Relaxed structures from a DFT study of atomic F adsorbed on Si-terminated C54-TiSi2(111)

They can include metastable forms and reference structures, such as a clean host or a free molecule. Learned potentials proposed many of the starting structures, and made any amorphous part.

A slab (FSi48Ti24), relaxed in rev-vdW-DF2 with the first 30 atoms held:
73
Lattice="11.8869 0 0 -3.2621 11.4608 0 0 0 22.5" pbc="T T F"
Si 0.07 2.651 6
Si 6.014 2.651 6
Si 2.945 6.471 6
Si 8.889 6.471 6
Si -0.123 10.292 6
Si 5.82 10.292 6
Si 3.042 1.896 6.934
Si 8.986 1.896 6.934
Si -0.026 5.716 6.934
Si 5.917 5.716 6.934
Si 2.849 9.536 6.934
Si 8.792 9.536 6.934
Ti 5.072 0.384 7.256
Ti 11.016 0.384 7.256
Ti 2.004 4.204 7.256
Ti 7.947 4.204 7.256
Ti -1.065 8.024 7.256
Ti 4.879 8.024 7.256
Ti -0.968 3.448 8.19
Ti 4.975 3.448 8.19
Ti 1.907 7.269 8.19
Ti 7.85 7.269 8.19
Ti -1.162 11.089 8.19
Ti 4.782 11.089 8.19
Si 1.062 1.936 8.512
Si 7.005 1.936 8.512
Si 3.937 5.757 8.512
Si 9.88 5.757 8.512
Si 0.868 9.577 8.512
Si 6.812 9.577 8.512
Si 3.999 1.212 9.463
Si 9.943 1.209 9.454
Si 0.921 5.026 9.454
Si 6.876 5.029 9.46
Si 3.806 8.848 9.461
Si -2.136 8.853 9.459
Si 2.918 3.453 9.735
Si 8.87 3.454 9.726
Si -0.147 7.275 9.733
Si 5.799 7.271 9.737
Si 2.73 11.091 9.736
Si 8.672 11.093 9.729
Si 5.902 2.7 10.539
Si 2.824 6.518 10.539
Si 8.775 6.524 10.54
Si 5.7 10.341 10.542
Si -0.244 10.35 10.543
Si -0.067 2.708 10.572
Ti 7.95 1.193 11.134
Ti -1.073 5.009 11.112
Ti 4.875 5.001 11.128
Ti 1.8 8.825 11.128
Ti 7.745 8.821 11.132
Ti 1.985 1.2 11.154
Ti 4.934 0.444 11.902
Ti 10.877 0.439 11.886
Ti 1.829 4.237 11.9
Ti 7.835 4.245 11.904
Ti -1.204 8.089 11.902
Ti 4.739 8.078 11.905
Si 3.818 2.751 12.259
Si 9.89 2.758 12.267
Si 0.745 6.561 12.26
Si 6.7 6.553 12.255
Si -2.316 10.389 12.253
Si 3.629 10.389 12.26
Si 6.152 2.603 12.897
Si 3.076 6.403 12.896
Si 9.034 6.415 12.899
Si 0.018 10.239 12.903
Si 5.962 10.242 12.903
Si 0.302 2.472 13.096
F 0.494 2.266 14.708

A slab (FSi48Ti24), relaxed in rev-vdW-DF2 with the first 30 atoms held:
73
Lattice="11.8869 0 0 -3.2621 11.4608 0 0 0 22.5" pbc="T T F"
Si 0.07 2.651 6
Si 6.014 2.651 6
Si 2.945 6.471 6
Si 8.889 6.471 6
Si -0.123 10.292 6
Si 5.82 10.292 6
Si 3.042 1.896 6.934
Si 8.986 1.896 6.934
Si -0.026 5.716 6.934
Si 5.917 5.716 6.934
Si 2.849 9.536 6.934
Si 8.792 9.536 6.934
Ti 5.072 0.384 7.256
Ti 11.016 0.384 7.256
Ti 2.004 4.204 7.256
Ti 7.947 4.204 7.256
Ti -1.065 8.024 7.256
Ti 4.879 8.024 7.256
Ti -0.968 3.448 8.19
Ti 4.975 3.448 8.19
Ti 1.907 7.269 8.19
Ti 7.85 7.269 8.19
Ti -1.162 11.089 8.19
Ti 4.782 11.089 8.19
Si 1.062 1.936 8.512
Si 7.005 1.936 8.512
Si 3.937 5.757 8.512
Si 9.88 5.757 8.512
Si 0.868 9.577 8.512
Si 6.812 9.577 8.512
Si -2.154 8.869 9.445
Si 3.994 1.207 9.458
Si 9.939 1.213 9.457
Si 0.929 5.034 9.471
Si 6.868 5.033 9.455
Si 3.804 8.852 9.456
Si 8.857 3.448 9.726
Si 2.922 3.454 9.737
Si -0.184 7.282 9.742
Si 5.806 7.28 9.736
Si 2.726 11.093 9.731
Si 8.668 11.103 9.735
Si -0.048 2.697 10.538
Si 5.889 2.695 10.539
Si 2.861 6.527 10.507
Si 8.782 6.533 10.525
Si -0.25 10.323 10.527
Si 5.708 10.343 10.539
Ti 1.991 1.177 11.135
Ti 7.934 1.183 11.122
Ti -1.082 4.999 11.113
Ti 4.87 5 11.13
Ti 1.811 8.812 11.141
Ti 7.75 8.822 11.134
Ti 4.94 0.455 11.89
Ti 10.863 0.452 11.897
Ti 1.862 4.266 11.905
Ti 7.791 4.263 11.887
Ti 4.74 8.105 11.883
Ti -1.242 8.098 11.951
Si 3.806 2.739 12.256
Si 9.747 2.755 12.253
Si 6.65 6.562 12.275
Si -2.347 10.395 12.274
Si 3.609 10.395 12.266
Si 0.717 6.54 12.385
Si 0.195 2.614 12.895
Si 6.142 2.61 12.9
Si 3.073 6.436 12.854
Si 8.96 6.414 12.88
Si -0.017 10.301 12.872
Si 5.944 10.257 12.899
F -0.013 7.14 13.812

A slab (FSi48Ti24), relaxed in rev-vdW-DF2 with the first 30 atoms held:
73
Lattice="11.8869 0 0 -3.2621 11.4608 0 0 0 22.5" pbc="T T F"
Si 0.07 2.651 6
Si 6.014 2.651 6
Si 2.945 6.471 6
Si 8.889 6.471 6
Si -0.123 10.292 6
Si 5.82 10.292 6
Si 3.042 1.896 6.934
Si 8.986 1.896 6.934
Si -0.026 5.716 6.934
Si 5.917 5.716 6.934
Si 2.849 9.536 6.934
Si 8.792 9.536 6.934
Ti 5.072 0.384 7.256
Ti 11.016 0.384 7.256
Ti 2.004 4.204 7.256
Ti 7.947 4.204 7.256
Ti -1.065 8.024 7.256
Ti 4.879 8.024 7.256
Ti -0.968 3.448 8.19
Ti 4.975 3.448 8.19
Ti 1.907 7.269 8.19
Ti 7.85 7.269 8.19
Ti -1.162 11.089 8.19
Ti 4.782 11.089 8.19
Si 1.062 1.936 8.512
Si 7.005 1.936 8.512
Si 3.937 5.757 8.512
Si 9.88 5.757 8.512
Si 0.868 9.577 8.512
Si 6.812 9.577 8.512
Si -2.149 8.861 9.442
Si 3.996 1.208 9.459
Si 9.938 1.214 9.456
Si 0.926 5.033 9.476
Si 6.869 5.032 9.458
Si 3.796 8.845 9.466
Si 2.921 3.451 9.734
Si 8.862 3.455 9.734
Si -0.155 7.28 9.748
Si 5.799 7.279 9.731
Si 2.725 11.093 9.742
Si 8.669 11.098 9.735
Si -0.054 2.706 10.538
Si 5.893 2.702 10.541
Si 2.831 6.509 10.483
Si 8.771 6.527 10.531
Si -0.247 10.335 10.537
Si 5.705 10.346 10.539
Ti 1.989 1.183 11.124
Ti 7.938 1.187 11.13
Ti 4.865 5.005 11.136
Ti 7.748 8.829 11.118
Ti -1.067 5.025 11.15
Ti 1.785 8.789 11.188
Ti 4.925 0.445 11.904
Ti 10.867 0.457 11.898
Ti 1.861 4.279 11.895
Ti 7.795 4.265 11.901
Ti -1.247 8.101 11.88
Ti 4.754 8.105 11.889
Si 3.803 2.744 12.247
Si 9.753 2.758 12.259
Si 6.687 6.574 12.254
Si -2.332 10.402 12.267
Si 3.611 10.39 12.261
Si 0.616 6.488 12.684
Si 3.022 6.478 12.798
Si 0.199 2.624 12.895
Si 6.134 2.608 12.902
Si 9.015 6.412 12.889
Si 0.009 10.229 12.891
Si 5.954 10.254 12.899
F 0.255 6.665 14.293
